Relaxed surfaces of Ni6GeSb (P-6m2)

Miller indices refer to the conventional cell with roughly a = 5.2 Å, c = 4.1 Å. A slab's termination, or an adsorbate's site, needn't be the most stable one. Unless it was free, the lattice is the bulk crystal's, which may come from another functional.

A (10-10) slab (3 Ge, 18 Ni and 3 Sb atoms), relaxed in r2SCAN with the first 8 atoms held:
24
Lattice="4.1462 0 0 0 5.1312 0 0 0 26.1351" pbc="T T F"
Sb 2.073 0 11.589
Ni 2.073 2.566 11.584
Ni 0 1.322 12.352
Ni 0 3.809 12.352
Ni 2.073 1.278 13.813
Ni 2.073 3.853 13.813
Ni 0 2.566 14.506
Ge 0 0 14.551
Sb 2.073 2.566 6.958
Ni 2.073 0 7.361
Ni 0 1.27 7.953
Ni 0 3.861 7.953
Ni 2.073 1.318 9.365
Ni 2.073 3.813 9.365
Ni 0 0 10.078
Ge 0 2.566 10.088
Ni 2.073 0 16.044
Sb 2.073 2.566 16.066
Ni 0 1.257 16.751
Ni 0 3.874 16.751
Ni 2.073 1.27 18.314
Ni 2.073 3.862 18.314
Ni 0 0 18.779
Ge 0 2.566 18.862

A (0001) slab (3 Ge, 18 Ni and 3 Sb atoms), relaxed in r2SCAN with the first 8 atoms held:
24
Lattice="5.1312 0 0 -2.5656 4.4438 0 0 0 24.6456" pbc="T T F"
Ge 0 0 11.286
Ni 2.566 0.045 11.286
Ni 1.322 2.199 11.286
Ni 3.809 2.199 11.286
Ni 1.278 0.738 13.359
Ni 3.853 0.738 13.359
Sb 0 2.963 13.359
Ni 2.566 2.968 13.359
Ge 0 0 7.131
Ni 2.566 0.03 7.169
Ni 1.309 2.207 7.169
Ni 3.822 2.207 7.169
Ni 1.284 0.741 9.221
Ni 3.847 0.741 9.221
Sb 0 2.963 9.208
Ni 2.566 2.961 9.221
Ge 0 0 15.396
Ni 2.566 0.024 15.434
Ni 1.303 2.21 15.434
Ni 3.828 2.21 15.434
Ni 1.267 0.732 17.379
Ni 3.864 0.732 17.379
Ni 2.566 2.98 17.379
Sb 0 2.963 17.748

A (30-31) slab (8 Ge, 48 Ni and 8 Sb atoms), relaxed in r2SCAN with the first 24 atoms held:
64
Lattice="5.1312 0 0 2.5656 13.2087 0 0 0 24.749" pbc="T T F"
Ge 2.566 2.41 10.632
Ni 5.131 2.425 10.589
Ni 1.287 4.61 10.634
Ni 3.844 4.61 10.634
Sb 2.566 13.168 11.33
Ni 5.131 13.169 11.325
Ni 3.888 10.959 11.351
Ni 6.375 10.959 11.351
Ge 2.566 6.314 12.027
Ni 5.131 6.329 11.984
Ni 3.844 8.515 12.029
Ni 6.418 8.515 12.029
Ni 1.322 1.654 12.746
Ni 3.809 1.654 12.746
Ni 2.566 3.865 12.72
Sb 5.131 3.863 12.724
Ge 2.566 10.219 13.422
Ni 5.131 10.234 13.379
Ni 3.844 12.419 13.424
Ni 6.418 12.419 13.424
Ni 1.322 5.559 14.141
Ni 3.809 5.559 14.141
Ni 2.566 7.77 14.115
Sb 5.131 7.768 14.119
Sb 2.566 1.443 6.987
Ni 3.836 12.415 7.343
Ni 6.426 12.415 7.343
Ni 5.131 1.337 7.359
Ni 2.566 7.797 7.884
Ge 5.131 7.937 7.941
Ni 3.845 10.004 7.883
Ni 6.417 10.004 7.883
Sb 2.566 5.3 8.311
Ni 1.251 3.131 8.578
Ni 3.881 3.131 8.578
Ni 5.131 5.415 8.604
Ni 2.566 11.718 9.246
Ge 5.131 11.672 9.235
Ni 1.318 0.739 9.273
Ni 3.814 0.739 9.273
Sb 2.566 9.265 9.932
Ni 3.874 7.026 9.964
Ni 6.389 7.026 9.964
Ni 5.131 9.241 10.027
Ge 5.131 0.924 14.784
Ni 2.566 0.974 14.765
Ni 1.318 3.117 14.823
Ni 3.813 3.117 14.823
Ni 3.825 9.467 15.442
Ni 6.438 9.467 15.442
Ni 2.566 11.673 15.504
Sb 5.131 11.729 15.572
Ni 2.566 4.799 16.161
Ge 5.131 4.885 16.152
Ni 3.834 6.978 16.247
Ni 6.428 6.978 16.247
Ni 1.191 0.236 16.811
Ni 3.94 0.236 16.811
Ni 5.131 2.485 16.775
Sb 2.566 2.347 17.148
Ni 2.566 8.749 17.352
Ge 5.131 8.755 17.446
Ni 3.804 10.829 17.491
Ni 6.458 10.829 17.491

A (21-30) slab (7 Ge, 42 Ni and 7 Sb atoms), relaxed in r2SCAN with the first 24 atoms held:
56
Lattice="4.1462 0 0 0 13.576 0 0 0 27.1189" pbc="T T F"
Ni 2.073 4.852 11.348
Sb 2.073 11.637 11.344
Ni 0 3.409 11.581
Ni 0 10.138 11.632
Ni 2.073 0.487 12.179
Ni 2.073 7.268 12.184
Ge 0 5.818 12.463
Ni 0 12.636 12.498
Sb 2.073 2.909 13.023
Ni 2.073 9.7 13.027
Ni 0 1.41 13.312
Ni 0 8.257 13.261
Ni 2.073 5.335 13.858
Ni 2.073 12.116 13.864
Ge 0 10.667 14.143
Ni 0 3.908 14.177
Ni 2.073 0.973 14.707
Sb 2.073 7.758 14.703
Ni 0 13.106 14.94
Ni 0 6.259 14.991
Ni 2.073 3.389 15.544
Ni 2.073 10.184 15.538
Ge 0 1.939 15.823
Ni 0 8.757 15.857
Ni 2.073 13.042 7.472
Ni 0 11.841 7.745
Sb 2.073 2.047 7.781
Ni 0 0.592 8.383
Ni 2.073 11.116 8.86
Ni 2.073 4.28 8.993
Ni 0 2.952 9.173
Ge 0 9.874 9.213
Sb 2.073 6.74 9.491
Ni 2.073 0.087 9.706
Ni 0 5.288 10.018
Ni 0 12.234 10.018
Ni 2.073 9.139 10.423
Ni 2.073 2.416 10.489
Ge 0 1.028 10.804
Ni 0 7.774 10.758
Sb 2.073 12.567 16.389
Ni 2.073 5.784 16.507
Ni 0 11.096 16.633
Ni 0 4.395 16.69
Ni 2.073 1.446 17.138
Ni 2.073 8.234 17.253
Ge 0 6.891 17.389
Ni 0 13.547 17.442
Ni 2.073 10.535 18.065
Ni 0 2.337 18.237
Sb 2.073 3.849 18.249
Ni 0 9.234 18.185
Ni 2.073 12.845 18.92
Ge 0 11.538 19.056
Ni 2.073 1.56 19.473
Ni 0 0.371 19.693
